Relaxed structures: Pm-3m LaPb3(111) on P63/mmc K3Sb(10-10)

3 cells of LaPb3(111) on 2 of K3Sb(10-10), with [11-2] along [1-210]; the film is strained by +2.4% and +0.1% in the plane and −0.9% along its normal. The learned potential PET-MAD placed the film on the substrate, for up to three pairs of terminations. DFT then relaxed up to 6 Å on each side of the interface, with the rest of the substrate held and the rest of the film rigid, and the same atoms of each slab alone.

The interface (60 K, 15 La, 45 Pb and 20 Sb atoms), relaxed in r2SCAN+rVV10:
140
Lattice="-12.0602 0 0 -6.0301 -10.6928 0 0 0 53.76" pbc="T T F"
K -9.04 -2.664 7.249
K -3.01 -2.664 7.249
K -12.061 -9.87 8.995
K -6.031 -9.87 8.995
K -12.063 -6.168 8.993
K -6.033 -6.168 8.993
Sb -12.058 -2.67 9.083
Sb -6.028 -2.67 9.083
Sb -15.078 -8.021 10.578
Sb -9.048 -8.021 10.578
K -9.053 -4.459 10.766
K -3.023 -4.459 10.766
K -9.048 -0.891 10.771
K -3.018 -0.891 10.771
K -12.061 -8.022 12.421
K -6.031 -8.022 12.421
K -12.06 -2.68 12.543
K -6.03 -2.68 12.543
K -15.075 -9.805 14.231
K -9.045 -9.805 14.231
K -15.075 -6.234 14.231
K -9.045 -6.234 14.231
Sb -9.045 -2.673 14.231
Sb -3.015 -2.673 14.231
Sb -12.06 -8.02 15.972
Sb -6.03 -8.02 15.972
K -12.06 -4.459 15.972
K -6.03 -4.459 15.972
K -12.06 -0.888 15.972
K -6.03 -0.888 15.972
K -15.075 -8.02 17.712
K -9.045 -8.02 17.712
K -9.045 -2.673 17.712
K -3.015 -2.673 17.712
K -12.06 -9.805 19.453
K -6.03 -9.805 19.453
K -12.06 -6.234 19.453
K -6.03 -6.234 19.453
Sb -12.06 -2.673 19.453
Sb -6.03 -2.673 19.453
Sb -15.075 -8.02 21.194
Sb -9.045 -8.02 21.194
K -9.045 -4.459 21.194
K -3.015 -4.459 21.194
K -9.045 -0.888 21.194
K -3.015 -0.888 21.194
K -12.06 -8.02 22.935
K -6.03 -8.02 22.935
K -12.06 -2.673 22.935
K -6.03 -2.673 22.935
K -15.075 -9.805 24.675
K -9.045 -9.805 24.675
K -15.075 -6.234 24.675
K -9.045 -6.234 24.675
Sb -9.045 -2.673 24.675
Sb -3.015 -2.673 24.675
Sb -12.06 -8.02 26.416
Sb -6.03 -8.02 26.416
K -12.06 -4.459 26.416
K -6.03 -4.459 26.416
K -12.06 -0.888 26.416
K -6.03 -0.888 26.416
K -9.038 -3.136 28.144
K -3.08 -2.468 28.212
K -9.271 -7.801 28.419
K -14.725 -9.153 28.463
K -6.609 -9.932 29.372
K -12.893 -6.079 29.359
K -5.315 -6.325 29.489
Sb -6.104 -2.76 29.823
Sb -11.993 -2.679 29.772
K -11.838 -10.095 31.537
K -9.094 -1.558 31.6
Sb -8.717 -8.442 31.876
Sb -14.614 -7.497 32.059
K -7.529 -5.172 32.099
K -3.761 -4.09 32.057
K -2.091 -1.229 32.053
K -11.327 -5.772 32.366
K -5.391 -9.243 32.569
Pb -14.895 -9.575 34.92
La -8.995 -9.262 35.045
Pb -6.016 -0.488 35.083
Pb -12.09 -7.862 35.162
La -15.01 -6.113 35.2
Pb -6.024 -4.174 35.207
Pb -12.167 -3.934 35.187
Pb -12.137 -0.702 35.218
Pb -6.109 -7.426 35.3
Pb -9.007 -5.761 35.283
Pb -2.972 -2.377 35.277
La -9.033 -2.308 35.549
Pb -10.086 -7.682 37.939
Pb -4.018 -4.126 37.944
Pb -4.04 -0.588 37.925
Pb -7.021 -9.475 37.95
Pb -16.101 -7.747 37.984
Pb -13.023 -5.939 37.965
Pb -10.117 -4.211 38.031
Pb -6.938 -2.359 38.048
Pb -10.104 -0.475 38.014
La -13.065 -9.515 38.132
La -7.034 -5.904 38.206
La -13.065 -2.332 38.193
La -17.073 -9.466 40.844
Pb -11.043 -9.466 40.844
Pb -14.058 -7.684 40.844
Pb -8.028 -7.684 40.844
La -11.043 -5.902 40.844
Pb -5.013 -5.902 40.844
Pb -14.058 -4.12 40.844
Pb -8.028 -4.12 40.844
Pb -11.043 -2.337 40.844
La -5.013 -2.337 40.844
Pb -8.028 -0.555 40.844
Pb -1.998 -0.555 40.844
La -9.018 -9.462 43.54
La -15.048 -5.898 43.54
La -9.018 -2.334 43.54
Pb -15.107 -9.459 43.679
Pb -5.953 -7.758 43.689
Pb -11.978 -7.598 43.69
Pb -9.077 -5.895 43.679
Pb -11.983 -4.194 43.689
Pb -5.948 -4.034 43.69
Pb -3.047 -2.331 43.679
Pb -5.953 -0.63 43.689
Pb -11.978 -0.47 43.69
La -13.008 -9.454 46.248
La -6.978 -5.89 46.248
La -13.008 -2.325 46.248
Pb -6.944 -9.452 46.533
Pb -16.034 -7.704 46.526
Pb -10.008 -7.634 46.523
Pb -12.973 -5.887 46.533
Pb -10.004 -4.14 46.526
Pb -3.978 -4.07 46.523
Pb -6.944 -2.323 46.533
Pb -3.974 -0.575 46.526
Pb -10.008 -0.506 46.523

The strained slab of Pm-3m LaPb3(111) alone (15 La and 45 Pb atoms), relaxed in r2SCAN+rVV10:
60
Lattice="-12.0602 0 0 -6.0301 -10.6928 0 0 0 25.6" pbc="T T F"
Pb -15.013 -9.444 7.114
Pb -12.14 -7.778 7.108
Pb -6.11 -7.543 7.104
Pb -8.983 -5.88 7.115
Pb -6.11 -4.215 7.109
Pb -12.14 -3.979 7.105
Pb -2.953 -2.316 7.115
Pb -12.139 -0.65 7.108
Pb -6.11 -0.414 7.105
La -9.062 -9.436 7.364
La -15.092 -5.871 7.364
La -9.062 -2.307 7.364
Pb -6.948 -9.483 9.933
Pb -16.098 -7.767 9.933
Pb -10.059 -7.654 9.946
Pb -12.978 -5.92 9.933
Pb -10.068 -4.202 9.933
Pb -4.029 -4.09 9.946
Pb -6.948 -2.355 9.933
Pb -4.038 -0.638 9.933
Pb -10.059 -0.525 9.946
La -13.043 -9.483 10.149
La -7.014 -5.919 10.148
La -13.044 -2.355 10.149
La -17.051 -9.468 12.803
Pb -11.021 -9.468 12.803
Pb -14.036 -7.686 12.803
Pb -8.006 -7.686 12.803
La -11.021 -5.903 12.803
Pb -4.991 -5.903 12.803
Pb -14.036 -4.121 12.803
Pb -8.006 -4.121 12.803
Pb -11.021 -2.339 12.803
La -4.991 -2.339 12.803
Pb -8.006 -0.557 12.803
Pb -1.976 -0.557 12.803
La -8.996 -9.464 15.499
La -15.026 -5.9 15.499
La -8.996 -2.336 15.499
Pb -15.085 -9.461 15.638
Pb -5.93 -7.76 15.648
Pb -11.956 -7.6 15.649
Pb -9.055 -5.897 15.638
Pb -11.96 -4.196 15.648
Pb -5.926 -4.036 15.649
Pb -3.025 -2.332 15.638
Pb -5.93 -0.631 15.648
Pb -11.956 -0.471 15.649
La -12.985 -9.456 18.207
La -6.955 -5.891 18.207
La -12.985 -2.327 18.207
Pb -6.921 -9.453 18.493
Pb -16.012 -7.706 18.485
Pb -9.985 -7.636 18.482
Pb -12.951 -5.889 18.493
Pb -9.982 -4.141 18.485
Pb -3.955 -4.072 18.482
Pb -6.921 -2.325 18.493
Pb -3.952 -0.577 18.485
Pb -9.985 -0.507 18.482
